Relaxed crystal structures

Bi4Ti3O12 (R3), relaxed in r2SCAN:
{"group": "R3", "cell": {"a": 5.558, "c": 27.493}, "sites": [["Bi", "3a", 0, 0, 0.152], ["Bi", "3a", 0, 0, 0.8847], ["Bi", "3a", 0, 0, 0.7272], ["Bi", "3a", 0, 0, 0.2968], ["Ti", "3a", 0, 0, -0.0017], ["Ti", "3a", 0, 0, 0.4161], ["Ti", "3a", 0, 0, 0.572], ["O", "9b", 0.2268, 0.3446, 0.0285], ["O", "9b", 0.7742, 0.6845, 0.9472], ["O", "9b", 0.426, -0.0008, 0.1117], ["O", "9b", 0.5721, 0.0005, 0.8715]]}

Bi2Ti3Sb2O12 (R3), relaxed in r2SCAN:
{"group": "R3", "cell": {"a": 5.561, "c": 27.906}, "sites": [["Sb", "3a", 0, 0, 0.16], ["Bi", "3a", 0, 0, 0.8841], ["Sb", "3a", 0, 0, 0.7339], ["Bi", "3a", 0, 0, 0.2994], ["Ti", "3a", 0, 0, -0.0024], ["Ti", "3a", 0, 0, 0.4138], ["Ti", "3a", 0, 0, 0.5736], ["O", "9b", 0.2028, 0.3462, 0.0258], ["O", "9b", 0.7873, 0.681, 0.9441], ["O", "9b", 0.4658, 0.0039, 0.1096], ["O", "9b", 0.5606, -0.0054, 0.8696]]}

Bi4Ti2SnO12 (R3), relaxed in r2SCAN:
{"group": "R3", "cell": {"a": 5.64, "c": 27.38}, "sites": [["Bi", "3a", 0, 0, 0.15], ["Bi", "3a", 0, 0, 0.8797], ["Bi", "3a", 0, 0, 0.7266], ["Bi", "3a", 0, 0, 0.2938], ["Ti", "3a", 0, 0, -0.0022], ["Ti", "3a", 0, 0, 0.4139], ["Sn", "3a", 0, 0, 0.5728], ["O", "9b", 0.2255, 0.3423, 0.0266], ["O", "9b", 0.7707, 0.691, 0.9451], ["O", "9b", 0.4335, -0.003, 0.1098], ["O", "9b", 0.5766, -0.0171, 0.8695]]}

Bi2Ti3As2O12 (R3), relaxed in r2SCAN:
{"group": "R3", "cell": {"a": 5.498, "c": 27.914}, "sites": [["As", "3a", 0, 0, 0.168], ["Bi", "3a", 0, 0, 0.8817], ["As", "3a", 0, 0, 0.7422], ["Bi", "3a", 0, 0, 0.3008], ["Ti", "3a", 0, 0, -0.0011], ["Ti", "3a", 0, 0, 0.4137], ["Ti", "3a", 0, 0, 0.5764], ["O", "9b", 0.1991, 0.3484, 0.026], ["O", "9b", 0.7951, 0.6788, 0.9436], ["O", "9b", 0.4831, 0.014, 0.1093], ["O", "9b", 0.5498, -0.0176, 0.8691]]}

Bi2Ti2SnAs2O12 (R3), relaxed in r2SCAN:
{"group": "R3", "cell": {"a": 5.579, "c": 28.052}, "sites": [["As", "3a", 0, 0, 0.168], ["Bi", "3a", 0, 0, 0.8841], ["As", "3a", 0, 0, 0.743], ["Bi", "3a", 0, 0, 0.3026], ["Ti", "3a", 0, 0, 0.0006], ["Ti", "3a", 0, 0, 0.4141], ["Sn", "3a", 0, 0, 0.5754], ["O", "9b", 0.1995, 0.3477, 0.0269], ["O", "9b", 0.7902, 0.6931, 0.9445], ["O", "9b", 0.4842, 0.0133, 0.109], ["O", "9b", 0.552, -0.0244, 0.8689]]}

Bi4Ti3O12 (Aea2), relaxed in r2SCAN:
{"group": "Aea2", "cell": {"a": 5.424, "b": 33.014, "c": 5.478}, "sites": [["Bi", "8b", 1.0005, 0.0662, 0.471], ["Bi", "8b", 0.0232, 0.2114, 0.4923], ["Ti", "4a", 0, 0, 0.926], ["Ti", "8b", 0.9981, 0.1277, 0.9206], ["O", "8b", 0.2547, 0.0092, 0.1396], ["O", "8b", 0.9298, 0.0584, 0.875], ["O", "8b", 0.0579, 0.1801, 0.9118], ["O", "8b", 0.2273, 0.11, 0.1717], ["O", "8b", 0.7939, 0.1234, 0.6099], ["O", "8b", 0.2389, 0.2501, 0.215]]}

Bi4ZrTi2O12 (Aea2), relaxed in r2SCAN:
{"group": "Aea2", "cell": {"a": 5.546, "b": 33.215, "c": 5.619}, "sites": [["Bi", "8b", 0.0071, 0.0714, 0.471], ["Bi", "8b", 0.0278, 0.2124, 0.5141], ["Zr", "4a", 0, 0, 0.9068], ["Ti", "8b", 0.9905, 0.1293, 0.9219], ["O", "8b", 0.2633, 0.0151, 0.1316], ["O", "8b", 0.9155, 0.0627, 0.8618], ["O", "8b", 0.0595, 0.1809, 0.902], ["O", "8b", 0.2264, 0.1126, 0.1604], ["O", "8b", 0.792, 0.1275, 0.6071], ["O", "8b", 0.2328, 0.2503, 0.2208]]}
